Relaxed structures: amorphous Si58La30Ca12 oxide

A learned potential made each cell by melting and quenching, and DFT then relaxed it at 0 K.

A cell of the glass, with its volume free (Ca4La12O66Si22), relaxed in r2SCAN+rVV10:
104
Lattice="11.3808 0 0 0 11.3808 0 0 0 11.3808" pbc="T T T"
Si 1.101 10.334 0.007
O 0.387 8.894 0.203
O 9.288 10.952 0.171
O 5.664 4.63 0.269
O 2.049 4.379 0.365
Ca 4.955 9.367 0.501
Si 0.693 3.489 0.562
O 10.859 4.613 0.702
La 1.301 6.818 0.818
Si 7.798 10.854 0.851
O 7.396 9.272 0.959
O 8.254 3.974 1.138
O 9.074 6.556 1.266
O 0.953 11.213 1.37
Si 9.474 5.015 1.509
Si 4.64 1.344 1.625
O 2.973 8.675 1.745
O 4.803 11.161 1.947
O 3.051 1.608 1.988
O 0.767 2.798 2.094
O 7.942 0.192 2.284
O 5.355 7.84 2.337
O 5.551 2.398 2.409
Ca 4.842 4.638 2.487
O 3.172 6.258 2.63
La 10.38 0.116 2.653
O 9.803 8.953 2.716
Si 3.812 7.725 2.759
Si 2.126 2.526 2.962
La 7.621 7.822 2.972
O 9.888 4.824 3.069
O 0.504 7.214 3.143
La 2.67 10.626 3.095
O 6.791 5.437 3.206
O 2.875 3.826 3.44
O 9.645 2.181 3.478
Si 11.076 8.52 3.622
Ca 7.305 1.807 3.694
O 0.565 9.878 3.808
Si 9.78 3.62 4.17
O 3.567 8.503 4.233
O 1.818 1.573 4.274
La 1.639 5.455 4.576
Si 7.352 5.185 4.677
O 8.236 3.803 4.81
O 7.893 9.29 4.919
O 8.197 6.492 5.084
O 10.949 3.897 5.243
O 10.617 8.175 5.243
O 9.773 11.378 5.201
O 3.362 11.236 5.343
O 7.08 0.395 5.536
O 3.523 6.304 5.571
Si 8.251 10.701 5.579
O 6.082 5.029 5.691
Si 2.598 1.216 5.753
Si 3.361 7.865 5.753
O 1.721 8.021 6.167
O 3.907 2.146 6.336
O 2.22 4.054 6.338
Si 0.254 8.576 6.45
O 0.222 10.146 6.818
Si 10.347 11.186 6.789
O 1.521 1.324 6.918
La 8.489 7.861 6.87
O 4.087 8.643 6.919
La 5.153 10.967 7.04
O 8.941 10.312 7.105
Si 3.401 3.456 7.22
Si 6.056 5.126 7.296
La 0.166 3.226 7.452
O 6.579 9.133 7.574
O 10.393 1.048 7.746
O 4.655 4.422 7.745
O 7.357 4.298 7.797
O 10.997 7.825 7.773
O 6.123 6.603 7.976
O 0.749 5.421 8.2
O 9.467 5.822 8.198
O 3.279 10.795 8.329
O 2.789 3.154 8.709
Si 10.98 6.382 8.684
Si 8.6 4.538 8.833
Si 6.331 8.095 8.801
O 5.491 1.069 8.951
O 9.6 3.32 8.986
La 2.784 8.716 8.969
O 7.83 7.97 9.425
La 2.521 0.972 9.64
O 5.096 8.441 9.755
Ca 10.088 1.194 10.011
O 0.494 11.086 10.069
La 3.726 4.876 10.196
O 7.88 5.024 10.21
O 10.947 6.802 10.215
Si 5.99 1.337 10.423
O 2.819 6.839 10.448
O 7.036 2.571 10.65
O 0.474 2.422 10.78
O 2.705 10.199 10.964
La 9.407 8.376 11.126
O 6.676 0.043 11.159
Si 7.143 4.072 11.315
O 4.63 1.639 11.352

A cell of the glass, with its volume free (Ca5La10O62Si21), relaxed in r2SCAN+rVV10:
98
Lattice="11.0212 0 0 0 11.0212 0 0 0 11.0212" pbc="T T T"
La 8.779 2.261 0.076
Ca 9.411 9.555 0.102
O 7.881 0.225 0.159
O 8.774 5.931 0.21
La 1.727 1.845 0.678
O 5.506 10.27 0.846
La 5.283 3.219 0.951
O 2.911 3.844 1.071
O 4.721 7.844 1.137
O 2.122 6.311 1.194
O 10.676 3.227 1.344
Si 5.167 6.353 1.335
O 7.536 3.966 1.426
O 2.395 10.557 1.545
Si 8.072 5.465 1.584
O 6.739 6.396 1.952
Si 2.695 5.113 2.108
O 8.882 9.27 2.209
O 4.344 5.436 2.437
O 3.961 1.219 2.7
O 8.996 1.856 2.735
Si 10.373 2.751 2.842
O 9.07 5.713 2.841
La 6.279 9.024 2.812
Si 3.178 10.772 2.94
Ca 0.795 7.098 3.111
O 0.633 1.799 3.191
O 6.558 0.769 3.281
O 5.392 3.138 3.387
O 1.847 4.94 3.424
O 4.241 9.747 3.499
Si 5.19 1.59 3.751
Si 9.273 9.381 3.778
Si 8.029 1.244 3.948
O 10.216 3.766 4.1
O 10.822 9.01 4.097
O 2.109 0.022 4.171
O 5.243 7.282 4.242
O 8.773 10.881 4.337
Si 9.545 5.236 4.362
La 6.059 5.032 4.513
O 8.212 8.373 4.53
O 2.422 7.628 4.551
Si 1.245 1.339 4.653
O 10.659 6.223 4.933
O 7.695 2.406 4.987
Si 3.894 7.316 5.126
O 4.793 1.236 5.246
O 1.998 2.475 5.435
O 8.293 5.219 5.395
O 0.061 0.669 5.548
Ca 1.458 4.667 5.65
O 3.882 5.75 5.75
La 1.404 9.307 5.946
O 3.995 8.286 6.43
Si 4.512 0.438 6.626
La 8.942 7.624 6.583
O 5.727 4.288 6.719
O 10.008 9.759 6.838
O 5.593 10.27 6.774
O 2.984 10.996 6.821
Si 10.114 0.342 6.858
O 8.819 1.183 7.156
La 8.032 3.274 7.203
O 0.004 3.884 7.233
Si 4.34 4.997 7.206
O 6.613 7.849 7.211
Si 5.289 8.769 7.362
O 0.455 7.628 7.534
O 2.992 4.186 7.585
Ca 2.279 2.056 7.736
O 4.776 1.623 7.768
O 0.233 0.758 8.034
O 4.528 5.959 8.47
O 8.484 6.037 8.599
Si 10.947 3.789 8.819
O 4.779 8.709 8.894
Si 0.565 8.006 9.084
O 9.481 3.213 9.187
Si 5.378 1.613 9.297
Ca 6.371 6.977 9.369
O 0.33 9.583 9.436
Si 0.588 0.141 9.487
O 5.838 0.068 9.496
O 6.624 2.617 9.608
O 1.226 3.147 9.578
O 10.928 5.283 9.587
O 1.968 7.599 9.75
O 2.144 0.387 9.794
Si 9.536 6.121 9.803
La 2.688 5.351 9.901
O 10.206 7.604 9.945
O 4.186 2.052 10.332
O 7.314 8.88 10.38
O 10.714 0.685 10.725
La 3.53 9.422 10.694
Si 6.64 10.318 10.708
O 5.181 5.45 11.017

A cell of the glass, with its volume free (Ca4La12O64Si21), relaxed in r2SCAN+rVV10:
101
Lattice="11.3203 0 0 0 11.3203 0 0 0 11.3203" pbc="T T T"
O 3.925 7.238 0.153
O 1.419 6.083 0.329
O 3.939 11.022 0.526
Si 8.397 5.537 0.585
O 7.609 10.317 0.794
Si 7.716 0.584 0.983
Si 10.724 11.131 0.995
Si 2.743 6.608 1.094
O 9.399 0.742 1.178
O 6.992 5.917 1.291
La 10.895 7.391 1.348
O 11.148 9.662 1.478
O 0.628 0.736 1.569
La 4.443 1.822 1.633
O 2.188 2.73 1.551
O 9.489 5.215 1.806
O 3.471 5.341 1.807
O 10.884 3.145 1.913
O 6.023 8.288 1.95
La 2.358 10.089 2.031
O 2.132 7.694 2.141
O 6.785 0.899 2.303
Si 0.87 2.21 2.324
Si 6.65 6.93 2.547
Si 9.684 3.893 2.792
O 8.343 3.071 2.957
O 4.937 3.563 3.097
Si 4.274 5.04 3.201
O 3.447 0.439 3.432
O 5.56 6.082 3.439
O 7.908 7.426 3.433
La 7.344 9.81 3.374
O 9.621 10.342 3.575
O 0.872 2.01 3.893
O 3.83 9.232 3.952
O 1.08 10.107 3.971
O 10.931 7.99 4.121
O 10.2 4.435 4.249
Si 10.855 9.622 4.272
La 6.791 2.172 4.423
O 3.32 5.5 4.414
Si 4.169 10.74 4.52
La 2.127 7.577 4.574
O 5.733 11.139 4.647
O 7.912 5.316 5.376
La 1.377 0.662 5.576
Si 9.228 4.446 5.609
Ca 8.942 7.353 5.626
O 7.905 9.347 5.734
O 5.236 3.29 5.817
Ca 5.694 5.565 5.799
O 8.713 2.899 5.87
O 10.918 10.153 5.887
O 3.431 10.819 5.984
O 2.558 2.616 6.35
O 8.165 0.593 6.421
O 3.018 7.43 6.612
Si 3.959 3.277 6.772
O 10.164 4.954 6.819
Si 7.898 10.357 6.992
O 10.711 1.643 7.063
Si 9.092 1.799 7.057
O 3.658 4.857 7.22
O 5.93 7.35 7.164
O 10.686 7.933 7.19
Si 10.649 9.512 7.371
La 4.631 9.272 7.519
La 0.706 3.625 7.596
Si 2.87 6.235 7.693
O 9.242 10.103 7.932
O 6.575 10.318 7.883
O 4.461 2.447 8.128
O 6.515 4.982 8.073
O 1.375 5.83 8.077
Si 6.776 6.561 8.314
O 8.297 7.013 8.291
O 0.52 10.071 8.377
O 8.538 2.298 8.498
O 3.627 6.927 8.945
La 10.386 6.433 9.018
O 3.402 0.213 9.153
Si 3.488 1.834 9.315
O 2.047 2.514 9.284
La 6.333 3.334 9.644
O 11.103 4.06 9.744
O 6.064 6.896 9.833
O 4.586 9.389 9.869
Si 0.471 9.801 9.995
Si 4.519 6.395 10.187
O 11.194 8.358 10.333
O 4.394 4.823 10.379
Si 3.535 10.459 10.388
La 9.747 2.462 10.497
O 1.997 9.89 10.634
O 4.317 2.199 10.652
O 10.941 11.079 10.661
O 8.234 4.317 10.872
Ca 2.092 4.027 10.978
O 7.39 1.633 11.125
Ca 6.405 8.814 11.132
O 9.118 6.823 11.242

A cell of the glass, with its volume free (Ca5La10O62Si21), relaxed in r2SCAN+rVV10:
98
Lattice="11.0572 0 0 0 11.0572 0 0 0 11.0572" pbc="T T T"
O 10.182 4.59 0.142
O 3.369 8.699 0.323
Si 1.781 8.382 0.488
La 10.227 0.36 0.55
O 1.057 9.771 0.888
La 6.801 1.43 1.077
O 5.367 4.428 1.214
O 0.878 1.726 1.316
Si 2.17 2.699 1.304
O 1.655 4.206 1.261
O 7.439 10.206 1.578
O 8.886 1.946 1.725
O 1.535 7.192 1.654
La 5.196 9.034 1.688
O 3.72 10.967 1.796
O 6.478 6.643 2.078
O 3.982 6.473 2.251
La 10.299 3.675 2.378
Si 5.307 5.529 2.446
O 8.676 8.016 2.397
O 9.952 10.326 2.526
O 3.135 2.419 2.625
Si 8.51 9.629 2.679
Si 2.499 6.772 2.911
Si 3.674 0.893 3.042
O 8.61 5.311 2.997
Si 7.882 6.748 3.007
Ca 1.015 10.027 3.343
O 5.313 1.154 3.364
O 2.67 8.227 3.706
O 5.415 4.746 3.809
O 2.056 5.702 3.986
O 5.03 9.135 4.127
O 7.904 9.99 4.119
O 2.782 0.331 4.237
O 10.704 1.744 4.228
O 7.358 7.037 4.504
O 10.917 4.284 4.652
Ca 3.417 3.951 4.794
Si 5.824 1.409 4.904
Si 3.756 8.547 4.932
O 11.013 8.785 4.922
O 7.114 2.418 4.979
Ca 7.44 4.778 5.026
Si 0.212 2.837 5.287
La 8.879 0.732 5.387
O 4.39 7.183 5.647
O 4.589 2.145 5.677
O 6.192 0.15 5.828
O 1.719 2.642 5.801
La 0.354 6.314 5.912
La 6.836 8.849 5.87
O 3.034 9.372 6.103
Si 10.581 9.258 6.399
O 9.004 9.62 6.538
La 2.921 0.632 6.638
O 10.172 2.707 6.562
O 9.14 6.224 6.57
O 4.537 4.746 6.723
O 0.15 10.871 6.717
Si 3.929 6.204 6.922
O 2.341 6.374 7.109
O 7.321 4.593 7.395
O 0.199 8.259 7.444
La 6.053 2.745 7.548
O 8.07 1.28 7.631
Si 8.172 5.919 7.785
O 7.047 7.15 7.997
Si 10.585 3.109 8.095
O 0.325 4.485 8.159
Ca 2.368 8.499 8.242
Si 0.194 0.162 8.339
O 4.466 7.064 8.254
O 3.822 1.996 8.498
O 0.352 1.772 8.607
O 4.323 10.076 8.579
O 7.062 10.197 8.668
Si 8.245 0.269 8.859
O 1.541 10.608 8.922
O 9.827 10.748 9.012
O 9.304 3.192 9.11
Si 5.833 7.117 9.101
O 8.801 5.766 9.288
Si 5.643 9.977 9.474
O 3.164 4.468 9.622
Si 3.733 3.008 9.736
O 5.411 3.18 10.039
O 5.932 5.842 10.061
O 5.866 8.418 10.052
Si 9.002 4.403 10.152
La 1.191 5.415 10.207
O 1.312 7.692 10.163
O 8.089 0.917 10.323
Ca 3.064 10.948 10.643
Si 6.063 4.466 10.826
O 5.458 10.878 10.804
O 7.612 4.02 10.947
O 3.105 2.237 11.052

A cell of the glass, with its volume free (Ca4La12O66Si22), relaxed in r2SCAN+rVV10:
104
Lattice="11.363 0 0 0 11.363 0 0 0 11.363" pbc="T T T"
Si 1.182 9.155 0.08
O 1.599 7.619 0.274
La 7.848 1.458 0.352
O 3.258 2.957 0.912
O 7.067 4.043 0.908
O 9.556 8.754 0.902
O 3.592 0.115 0.952
Si 5.697 8.637 1.138
Si 10.23 3.575 1.299
O 10.041 5.227 1.315
O 4.751 7.323 1.424
O 8.068 10.9 1.387
O 1.013 9.882 1.529
O 0.432 3.275 1.602
O 7.197 8.306 1.699
La 1.114 5.838 1.836
Si 8.418 9.438 1.822
O 5.786 1.248 1.936
Si 4.787 0.035 2.074
O 5.354 9.887 2.12
La 1.774 1.523 2.215
O 9.179 2.925 2.338
Ca 4.962 3.364 2.455
O 3.291 5.674 2.941
Si 4.692 6.482 2.874
La 8.178 5.023 3.001
O 5.912 5.423 2.96
Si 0.948 9.243 3.074
O 10.991 8.198 3.163
O 3.824 0.05 3.426
O 2.08 8.149 3.364
O 8.785 9.511 3.43
O 3.029 2.755 3.728
O 0.469 5.269 3.94
O 8.595 7.088 4.036
O 4.872 7.611 4.008
O 0.807 10.589 3.954
Si 9.688 8.273 4.136
O 5.487 2.726 4.719
La 6.616 8.758 4.722
Si 4.255 11.174 4.989
Si 3.919 2.668 5.074
O 5.864 11.056 5.091
La 2.373 6.72 5.21
O 9.496 4.765 5.305
Si 11.183 4.822 5.335
O 10.024 8.695 5.637
O 3.643 1.131 5.746
O 0.151 3.249 5.702
O 3.604 9.854 5.671
O 9.536 1.358 5.871
La 11.259 10.719 6.175
La 7.116 1.473 6.285
O 3.458 3.611 6.316
O 0.391 5.88 6.396
O 4.426 6.556 6.452
O 7.22 4.057 6.554
O 1.499 8.576 6.618
Si 10.512 2.371 6.671
Si 8.705 4.633 6.779
O 6.177 8.588 6.943
Si 2.708 9.563 7.044
Si 4.961 7.678 7.465
O 0.14 1.454 7.557
O 9.584 3.42 7.557
O 2.102 10.936 7.577
O 8.904 5.94 7.662
Ca 10.684 7.511 7.675
O 7.76 11.049 7.73
La 5.133 4.618 7.808
La 2.507 1.959 7.867
O 3.782 8.752 8.028
O 5.497 1.916 8.065
O 10.229 10.141 8.092
O 2.729 5.868 8.642
O 5.409 6.918 8.82
Si 9.013 10.968 8.77
O 1.055 3.595 8.89
Ca 6.522 9.565 9.106
Si 1.445 5.109 9.293
O 0.121 6.003 9.408
O 3.635 3.312 9.488
O 9.247 0.979 9.569
Si 5.393 1.355 9.586
O 6.917 4.666 9.635
O 3.87 0.637 9.707
Ca 11.195 1.904 9.856
O 9.364 7.52 9.881
La 9.292 5.268 9.958
O 8.607 9.929 10.049
O 6.393 0.232 10.1
La 3.665 7.278 10.378
O 11.255 9.36 10.491
Si 9.701 8.863 10.645
O 2.48 9.822 10.638
O 5.78 2.543 10.683
Si 2.868 0.05 10.855
Si 6.185 4.131 10.945
O 2.105 4.954 10.928
O 1.538 0.926 10.983
Si 3.367 3.871 10.976
O 5.444 8.881 10.955
O 9.823 3.107 11.151
O 4.715 4.884 11.195

A cell of the glass, with its volume free (Ca5La10O62Si21), relaxed in r2SCAN+rVV10:
98
Lattice="11.1561 0 0 0 11.1561 0 0 0 11.1561" pbc="T T T"
O 6.582 8.107 0.031
O 9.494 1.9 0.22
O 0.313 10.825 0.81
O 9.425 8.144 0.928
La 4.273 4.522 1.016
O 7.208 5.88 1.165
O 7.831 11.139 1.174
O 3.996 2.092 1.332
Si 7.741 4.335 1.293
Ca 1.002 2.781 1.447
O 2.106 4.623 1.442
O 6.532 3.358 1.562
O 5.148 10.13 1.62
Ca 6.059 1.279 2.068
Si 10.363 7.786 2.194
O 0.629 8.598 2.203
Si 0.904 10.208 2.228
O 2.504 10.486 2.22
O 10.757 6.194 2.294
O 8.941 4.239 2.355
La 7.402 8.995 2.353
Si 3.992 10.153 2.725
O 4.39 5.64 3.026
Si 10.134 4.936 3.182
O 6.562 7.301 3.446
O 4.005 8.713 3.433
O 2.383 2.109 3.51
O 0.111 3.82 3.452
O 9.516 8.302 3.477
O 0.264 10.923 3.524
O 4.447 0.237 3.742
Ca 2.157 5.202 3.689
Si 5.617 6.131 3.975
O 4.916 2.768 4.063
Si 3.734 1.664 4.247
O 6.533 4.809 4.33
O 7.936 10.68 4.254
O 7.343 2.174 4.533
O 9.592 5.636 4.532
O 2.257 7.167 4.842
Si 3.655 7.956 4.822
Si 6.218 3.339 4.921
La 0.744 1.945 5.098
La 10.161 9.713 5.112
Si 8.044 0.839 5.222
O 4.786 6.797 5.254
O 9.666 1.08 5.475
O 3.448 1.395 5.819
O 1.967 4.219 5.927
O 3.75 9.012 6.024
Si 9.713 5.755 6.134
O 5.964 3.451 6.495
O 10.656 7.083 6.494
O 10.545 4.434 6.598
O 0.75 11.014 6.594
O 7.514 0.485 6.703
La 5.049 10.712 6.744
O 8.307 5.765 6.873
Ca 2.799 6.733 7.075
Si 0.887 4.176 7.191
O 0.876 2.565 7.536
O 1.306 8.667 7.635
O 9.857 9.269 7.611
La 3.622 2.998 7.684
Si 10.935 8.04 7.819
Si 1.593 10.317 7.808
La 9.922 0.907 7.959
O 4.403 5.143 8.103
O 3.11 10.69 8.131
O 5.363 1.538 8.229
La 7.252 4.469 8.3
O 1.433 5.203 8.291
O 4.522 7.634 8.713
O 9.249 2.974 8.893
O 6.15 10.316 9.031
O 0.674 10.831 9.167
Si 4.4 6.161 9.35
O 10.774 7.409 9.275
Si 5.906 0.702 9.469
O 7.979 6.5 9.66
La 8.828 8.682 9.865
O 9.057 10.999 9.884
O 3.687 3.022 10.065
O 5.724 5.624 10.236
O 7.083 1.462 10.296
La 4.457 9.192 10.443
O 4.636 0.535 10.527
Si 9.63 3.269 10.454
O 3.282 6.188 10.497
Ca 1.065 5.753 10.566
Si 1.351 10.805 10.683
O 11.042 3.871 10.837
O 2.259 9.512 10.755
O 2.069 1.119 10.898
O 8.326 4.142 10.923
Si 6.935 6.562 10.875
Si 8.39 0.741 11.05
Si 3.594 1.715 10.991
